Relaxed surfaces of Nb (Im-3m)

Miller indices refer to the conventional cell with roughly a = 3.3 Å. A slab's termination, or an adsorbate's site, needn't be the most stable one. Unless it was free, the lattice is the bulk crystal's, which may come from another functional.

A (110) slab with F added as an adsorbate (FNb24), relaxed in r2SCAN with the first 12 atoms held:
25
Lattice="3.8132 5.3926 0 -6.6731 2.6963 0 0 0 21.7852" pbc="T T F"
Nb 0 0 6.247
Nb -3.813 2.696 6.247
Nb -0.953 2.696 6.247
Nb 1.907 2.696 6.247
Nb -1.907 5.393 6.247
Nb 0.953 5.393 6.247
Nb -1.907 1.348 8.465
Nb 0.953 1.348 8.465
Nb -2.86 4.044 8.465
Nb 0 4.044 8.465
Nb 2.86 4.044 8.465
Nb -0.953 6.741 8.465
Nb -6.669 2.699 10.841
Nb -3.823 2.705 10.821
Nb -0.962 2.701 10.822
Nb -4.756 5.38 10.769
Nb -1.903 5.395 10.827
Nb 0.96 5.393 10.824
Nb 0.022 4.018 12.979
Nb -0.901 6.721 13.013
Nb -1.956 1.394 13.061
Nb 0.968 1.372 13.093
Nb -2.888 4.073 13.068
Nb -3.806 6.703 13.073
F -0.473 0.321 14.427

A (110) slab with F added as an adsorbate (FNb24), relaxed in r2SCAN with the first 12 atoms held:
25
Lattice="3.8132 5.3926 0 -6.6731 2.6963 0 0 0 21.7852" pbc="T T F"
Nb 0 0 6.247
Nb -3.813 2.696 6.247
Nb -0.953 2.696 6.247
Nb 1.907 2.696 6.247
Nb -1.907 5.393 6.247
Nb 0.953 5.393 6.247
Nb -1.907 1.348 8.465
Nb 0.953 1.348 8.465
Nb -2.86 4.044 8.465
Nb 0 4.044 8.465
Nb 2.86 4.044 8.465
Nb -0.953 6.741 8.465
Nb 0 0 10.836
Nb -3.823 2.7 10.826
Nb -0.961 2.697 10.832
Nb 1.907 2.696 10.75
Nb -1.899 5.392 10.832
Nb 0.963 5.389 10.826
Nb -1.961 1.367 13.049
Nb 0.032 4.023 13.023
Nb -2.892 4.066 13.023
Nb -0.899 6.722 13.049
Nb 0.968 1.387 13.07
Nb -3.828 6.702 13.07
F 0 0 14.44
